Relaxed surfaces of Rh2FeAlO6 (Pmma)

Miller indices refer to the conventional cell with roughly a = 11.7 Å, b = 3.2 Å, c = 5.5 Å. A slab's termination, or an adsorbate's site, needn't be the most stable one. Unless it was free, the lattice is the bulk crystal's, which may come from another functional.

A (100) slab (4 Al, 4 Fe, 24 O and 8 Rh atoms, net moment 1.9 μB), relaxed in r2SCAN+U with the first 16 atoms held:
40
Lattice="5.5185 0 0 0 6.3426 0 0 0 24.0849" pbc="T T F"
Rh 0 0 10.092
Rh 2.759 1.586 10.092
Rh 0 3.171 10.092
Rh 2.759 4.757 10.092
O 1.836 0 11.005
O 1.836 3.171 11.005
O 4.597 1.586 11.072
O 4.597 4.757 11.072
Fe 1.846 0 13.013
O 3.764 0 13.013
O 0.849 1.586 13.013
Al 4.592 1.586 13.013
Fe 1.846 3.171 13.013
O 3.764 3.171 13.013
O 0.849 4.757 13.013
Al 4.592 4.757 13.013
O 4.808 1.586 6.728
O 4.808 4.757 6.728
O 1.708 0 6.927
O 1.708 3.171 6.927
Fe 3.702 0 7.115
Fe 3.702 3.171 7.115
Al 0.923 1.586 7.286
Al 0.923 4.757 7.286
O 0.917 1.586 9.102
O 0.917 4.757 9.102
O 3.681 0 9.159
O 3.681 3.171 9.159
O 4.593 1.586 14.945
O 4.593 4.757 14.945
O 1.847 0 15.011
O 1.847 3.171 15.009
Rh 5.514 0 15.941
Rh 5.513 3.171 15.942
Rh 2.77 1.588 15.957
Rh 2.77 4.755 15.957
O 3.692 0 16.8
O 0.915 1.587 16.786
O 3.693 3.171 16.812
O 0.915 4.756 16.786

A (011) slab (16 Al, 16 Fe, 96 O and 32 Rh atoms), relaxed in r2SCAN+U:
160
Lattice="11.6861 0 0 0 12.7296 0 0 0 26.3396" pbc="T T F"
O 2.922 4.83 7.238
O 2.922 11.195 7.238
O 2.922 1.558 7.326
O 2.922 7.923 7.326
Fe 2.922 3.211 7.906
Fe 2.922 9.576 7.906
Al 2.922 6.356 8.051
Al 2.922 12.721 8.051
O 0.975 0.009 8.246
O 4.868 0.009 8.246
O 0.895 3.202 8.178
O 4.948 3.202 8.178
O 0.975 6.374 8.246
O 4.868 6.374 8.246
O 0.895 9.567 8.178
O 4.948 9.567 8.178
Rh 0.068 1.595 9.028
Rh 5.775 1.595 9.028
Rh 0.07 4.796 9.035
Rh 5.773 4.796 9.035
Rh 0.068 7.96 9.028
Rh 5.775 7.96 9.028
Rh 0.07 11.161 9.035
Rh 5.773 11.161 9.035
O 6.97 3.188 9.823
O 10.559 3.188 9.823
O 6.97 9.552 9.823
O 10.559 9.552 9.823
O 6.814 0.018 9.89
O 10.715 0.018 9.89
O 2.922 3.27 9.929
O 2.922 6.296 9.929
O 6.814 6.383 9.89
O 10.715 6.383 9.89
O 2.922 9.635 9.929
O 2.922 12.661 9.929
Fe 8.765 0.037 10.134
Fe 8.765 6.402 10.134
Al 8.765 3.181 10.222
Al 8.765 9.545 10.222
Fe 2.922 1.623 10.724
Fe 2.922 7.988 10.724
Al 2.922 4.778 10.776
Al 2.922 11.142 10.776
O 0.825 1.627 10.858
O 5.018 1.627 10.858
O 0.88 4.78 10.856
O 4.963 4.78 10.856
O 0.825 7.992 10.858
O 5.018 7.992 10.858
O 0.88 11.145 10.856
O 4.963 11.145 10.856
O 8.765 4.704 11.016
O 8.765 11.069 11.016
O 8.765 1.715 11.121
O 8.765 8.08 11.121
Rh 5.898 0.024 11.783
Rh 11.631 0.024 11.783
Rh 5.913 3.206 11.781
Rh 11.616 3.206 11.781
Rh 5.898 6.389 11.783
Rh 11.631 6.389 11.783
Rh 5.913 9.571 11.781
Rh 11.616 9.571 11.781
O 2.922 4.72 12.541
O 2.922 11.084 12.541
O 2.922 1.683 12.6
O 2.922 8.048 12.6
O 6.811 1.612 12.792
O 10.718 1.612 12.792
O 6.758 4.803 12.761
O 10.772 4.803 12.761
O 6.811 7.976 12.792
O 10.718 7.976 12.792
O 6.758 11.168 12.761
O 10.772 11.168 12.761
Al 8.765 1.611 12.859
Fe 8.765 4.804 12.854
Al 8.765 7.976 12.859
Fe 8.765 11.169 12.854
Fe 2.922 0.025 13.486
O 0.968 3.217 13.548
Al 2.922 3.218 13.48
O 4.875 3.217 13.548
Fe 2.922 6.39 13.486
O 0.968 9.582 13.548
Al 2.922 9.583 13.48
O 4.875 9.582 13.548
O 0.915 0.026 13.579
O 4.929 0.026 13.579
O 0.915 6.39 13.579
O 4.929 6.39 13.579
O 8.765 3.146 13.74
O 8.765 9.51 13.74
O 8.765 0.109 13.799
O 8.765 6.474 13.799
Rh 0.07 1.623 14.558
Rh 5.773 1.623 14.558
Rh 0.055 4.805 14.557
Rh 5.788 4.805 14.557
Rh 0.07 7.988 14.558
Rh 5.773 7.988 14.558
Rh 0.055 11.17 14.557
Rh 5.788 11.17 14.557
O 2.922 3.114 15.218
O 2.922 9.479 15.218
O 2.922 0.125 15.324
O 2.922 6.49 15.324
O 6.723 0.049 15.484
O 10.806 0.049 15.484
O 6.668 3.202 15.482
O 10.861 3.202 15.482
O 6.723 6.413 15.484
O 10.806 6.413 15.484
O 6.668 9.567 15.482
O 10.861 9.567 15.482
Al 8.765 0.051 15.563
Fe 8.765 3.206 15.615
Al 8.765 6.416 15.564
Fe 8.765 9.57 15.615
Al 2.922 1.648 16.117
Al 2.922 8.013 16.117
Fe 2.922 4.792 16.206
Fe 2.922 11.157 16.206
O 8.765 1.559 16.411
O 0.971 4.811 16.45
O 4.872 4.811 16.45
O 8.765 4.897 16.411
O 8.765 7.923 16.411
O 0.971 11.176 16.45
O 4.872 11.176 16.45
O 8.765 11.262 16.411
O 1.127 1.641 16.517
O 4.716 1.641 16.517
O 1.127 8.006 16.517
O 4.716 8.006 16.517
Rh 5.913 0.033 17.304
Rh 11.617 0.033 17.304
Rh 5.911 3.234 17.311
Rh 11.618 3.234 17.311
Rh 5.913 6.398 17.304
Rh 11.617 6.398 17.304
Rh 5.911 9.598 17.311
Rh 11.618 9.598 17.311
O 6.818 4.82 18.094
O 10.711 4.82 18.094
O 6.818 11.185 18.094
O 10.711 11.185 18.094
O 6.738 1.627 18.161
O 10.791 1.627 18.161
O 6.738 7.992 18.161
O 10.791 7.992 18.161
Al 8.765 4.838 18.289
Al 8.765 11.203 18.289
Fe 8.765 1.618 18.433
Fe 8.765 7.983 18.433
O 8.765 3.271 19.014
O 8.765 9.636 19.014
O 8.765 -0.001 19.102
O 8.765 6.364 19.102

A (301) slab (16 Al, 16 Fe, 96 O and 32 Rh atoms, net moment 3.3 μB), relaxed in r2SCAN+U with the first 78 atoms held:
160
Lattice="6.3426 0 0 0 20.2645 0 0 0 28.6183" pbc="T T F"
Al 1.586 16.684 11.423
Al 4.757 16.684 11.423
O 0 6.488 11.469
O 3.171 6.488 11.469
O 0 20.099 11.471
O 3.171 20.099 11.471
Rh 1.586 1.115 11.685
Rh 4.757 1.115 11.685
Rh 0 11.248 11.685
Rh 3.171 11.248 11.685
O 0 2.396 11.899
O 3.171 2.396 11.899
Al 1.586 5.811 11.946
Al 4.757 5.811 11.946
O 0 16.007 11.901
O 3.171 16.007 11.901
O 0 9.221 11.997
O 3.171 9.221 11.997
O 1.586 4.361 12.97
O 4.757 4.361 12.97
O 1.586 11.06 13.017
O 4.757 11.06 13.017
Fe 0 14.44 13.007
Fe 3.171 14.44 13.007
O 1.586 17.807 13.007
O 4.757 17.807 13.007
Rh 1.586 8.993 13.276
Rh 4.757 8.993 13.276
Rh 0 19.126 13.276
Rh 3.171 19.126 13.276
O 1.586 0.179 13.545
O 4.757 0.179 13.545
Fe 0 3.546 13.545
Fe 3.171 3.546 13.545
O 1.586 6.927 13.535
O 4.757 6.927 13.535
O 1.586 13.626 13.582
O 4.757 13.626 13.582
O 0 8.766 14.555
O 3.171 8.766 14.555
Al 1.586 12.176 14.606
Al 4.757 12.176 14.606
O 0 1.979 14.651
O 3.171 1.979 14.651
O 0 15.591 14.653
O 3.171 15.591 14.653
Rh 0 6.739 14.867
Rh 3.171 6.739 14.867
Rh 1.586 16.871 14.867
Rh 4.757 16.871 14.867
Al 1.586 1.303 15.129
Al 4.757 1.303 15.129
O 0 11.499 15.083
O 3.171 11.499 15.083
O 0 18.152 15.081
O 3.171 18.152 15.081
O 0 4.712 15.18
O 3.171 4.712 15.18
O 1.586 6.552 16.2
O 4.757 6.552 16.2
Fe 0 9.932 16.189
Fe 3.171 9.932 16.189
O 1.586 13.299 16.189
O 4.757 13.299 16.189
O 1.586 20.117 16.152
O 4.757 20.117 16.152
Rh 1.586 4.485 16.458
Rh 4.757 4.485 16.458
Rh 0 14.617 16.458
Rh 3.171 14.617 16.458
O 1.586 2.418 16.717
O 4.757 2.418 16.717
O 1.586 15.935 16.728
O 4.757 15.935 16.728
Fe 0 19.302 16.727
Fe 3.171 19.302 16.727
O 1.586 9.118 16.764
O 4.757 9.118 16.764
O 1.586 15.811 7.49
O 4.757 15.811 7.49
O 0 10.4 8.236
O 3.171 10.4 8.236
Rh 0 15.544 8.541
Rh 3.171 15.542 8.541
Al 1.586 10.291 8.846
Al 4.757 10.291 8.846
O 0 13.606 8.853
O 3.171 13.606 8.853
O 1.586 8.58 9.631
O 4.757 8.58 9.631
O 1.586 2.093 9.912
O 4.757 2.093 9.912
O 1.585 15.435 9.919
O 4.757 15.435 9.919
Fe 0 18.911 9.991
Fe 3.171 18.908 9.993
Rh 1.585 13.431 10.1
Rh 4.757 13.431 10.1
O 1.585 17.946 10.145
O 4.758 17.946 10.145
Rh 0 3.382 10.21
Rh 3.171 3.382 10.21
O 1.586 4.636 10.434
O 4.757 4.636 10.434
O 1.586 11.353 10.363
O 4.757 11.353 10.363
Fe 0 8.08 10.454
Fe 3.171 8.08 10.454
O 0 13.241 11.393
O 3.171 13.241 11.394
O 0 4.283 17.763
O 3.171 4.282 17.763
Al 1.586 7.634 17.786
Al 4.756 7.634 17.786
O 0 11.118 17.779
O 3.171 11.118 17.779
Rh 0 2.254 18.019
Rh 3.171 2.253 18.019
O 0 17.757 17.986
O 3.171 17.759 17.986
Rh 1.585 12.349 18.052
Rh 4.757 12.349 18.052
Al 1.586 16.96 18.203
Al 4.757 16.96 18.203
O 0 0.22 18.317
O 3.171 0.222 18.322
O 0 6.988 18.275
O 3.171 6.987 18.274
O 0 13.654 18.302
O 3.171 13.654 18.302
O 1.585 2.064 19.309
O 4.758 2.064 19.309
O 1.585 8.862 19.344
O 4.758 8.862 19.344
Fe 0 5.508 19.588
Fe 3.171 5.503 19.589
Rh 0 10.186 19.614
Rh 3.171 10.19 19.613
Fe 0 14.946 19.705
Fe 3.171 14.946 19.705
O 1.586 15.989 19.663
O 4.757 15.989 19.663
Rh 1.585 20.242 19.668
Rh 4.757 20.242 19.668
O 1.585 11.449 19.841
O 4.758 11.449 19.841
O 1.582 4.668 20.086
O 4.761 4.668 20.086
O 0 19.85 20.67
O 3.171 19.838 20.664
Al 1.585 3.041 20.897
Al 4.758 3.041 20.897
O 0 6.832 21.027
O 3.171 6.814 21.026
Rh 1.586 8.043 21.143
Rh 4.757 8.043 21.143
O 0 9.285 21.374
O 3.171 9.275 21.365
O 0 2.827 21.507
O 3.171 2.831 21.503

A (201) slab (12 Al, 12 Fe, 72 O and 24 Rh atoms, net moment 0.4 μB), relaxed in r2SCAN+U with the first 52 atoms held:
120
Lattice="6.3426 0 0 0 16.0742 0 0 0 27.0551" pbc="T T F"
O 1.586 5.789 11.136
O 4.757 5.789 11.136
O 1.586 8.416 11.182
O 4.757 8.416 11.182
Al 1.586 13.773 11.192
Al 4.757 13.773 11.192
O 0 10.421 11.817
O 3.171 10.421 11.817
O 0 13.204 11.795
O 3.171 13.204 11.795
Fe 0 5.105 11.861
Fe 3.171 5.105 11.861
Rh 0 0.459 12.525
Rh 3.171 0.459 12.525
O 1.586 1.804 12.528
O 4.757 1.804 12.528
Rh 0 8.496 12.525
Rh 3.171 8.496 12.525
O 1.586 15.188 12.522
O 4.757 15.188 12.522
O 0 6.571 13.233
O 3.171 6.571 13.233
Fe 0 11.887 13.189
Fe 3.171 11.887 13.189
O 0 3.788 13.255
O 3.171 3.788 13.255
Al 1.586 3.219 13.858
Al 4.757 3.219 13.858
O 1.586 8.576 13.868
O 4.757 8.576 13.868
O 1.586 11.203 13.914
O 4.757 11.203 13.914
Rh 1.586 6.601 14.531
Rh 4.757 6.601 14.531
Rh 1.586 14.638 14.531
Rh 4.757 14.638 14.531
O 0 15.936 14.487
O 3.171 15.936 14.487
O 0 13.341 14.575
O 3.171 13.341 14.575
O 1.586 2 15.148
O 4.757 2 15.148
O 1.586 4.627 15.194
O 4.757 4.627 15.194
Al 1.586 9.984 15.204
Al 4.757 9.984 15.204
O 0 6.632 15.829
O 3.171 6.632 15.829
O 0 9.415 15.807
O 3.171 9.415 15.807
Fe 0 1.315 15.873
Fe 3.171 1.315 15.873
O 1.586 12.155 7.509
O 4.757 12.155 7.509
O 1.588 5.306 8.524
O 4.755 5.306 8.524
O 1.586 2.836 8.573
O 4.757 2.836 8.573
Rh 0 4.139 8.568
Rh 3.171 4.135 8.563
Rh 0 12.099 8.591
Rh 3.171 12.099 8.589
O 0 7.388 9.244
O 3.171 7.389 9.244
O 0 10.263 9.282
O 3.171 10.264 9.281
Fe 0 15.701 9.351
Fe 3.171 15.698 9.356
Al 1.586 6.964 9.687
Al 4.757 6.964 9.687
O 1.585 14.802 9.714
O 4.758 14.802 9.714
O 1.586 12.29 9.95
O 4.757 12.29 9.95
Rh 1.586 2.361 10.525
Rh 4.757 2.361 10.525
O 0 3.618 10.467
O 3.171 3.619 10.463
Rh 1.586 10.33 10.531
Rh 4.757 10.33 10.531
O 0 1.089 10.577
O 3.171 1.09 10.576
Rh 0 4.7 16.502
Rh 3.171 4.7 16.501
O 1.586 11.442 16.519
O 4.757 11.442 16.519
Rh 0 12.73 16.524
Rh 3.171 12.731 16.524
O 1.586 14.066 16.554
O 4.757 14.066 16.554
O 0 2.778 17.21
O 3.171 2.775 17.206
Fe 0 8.098 17.291
Fe 3.171 8.1 17.294
O 0 0.045 17.404
O 3.171 0.043 17.404
O 1.586 4.76 17.81
O 4.756 4.76 17.81
Al 1.586 15.385 17.769
Al 4.757 15.385 17.769
O 1.585 7.435 18.009
O 4.758 7.435 18.009
Rh 1.585 10.792 18.483
Rh 4.757 10.792 18.483
O 0 12.158 18.504
O 3.171 12.157 18.503
Rh 1.586 2.793 18.577
Rh 4.757 2.793 18.577
O 0 9.625 18.585
O 3.171 9.622 18.581
Al 1.586 6.034 19.166
Al 4.757 6.034 19.166
O 1.586 14.73 19.398
O 4.756 14.73 19.398
O 0 2.589 19.634
O 3.171 2.604 19.639
Fe 0 13.711 19.578
Fe 3.171 13.708 19.578
O 0 5.963 19.812
O 3.171 5.965 19.812
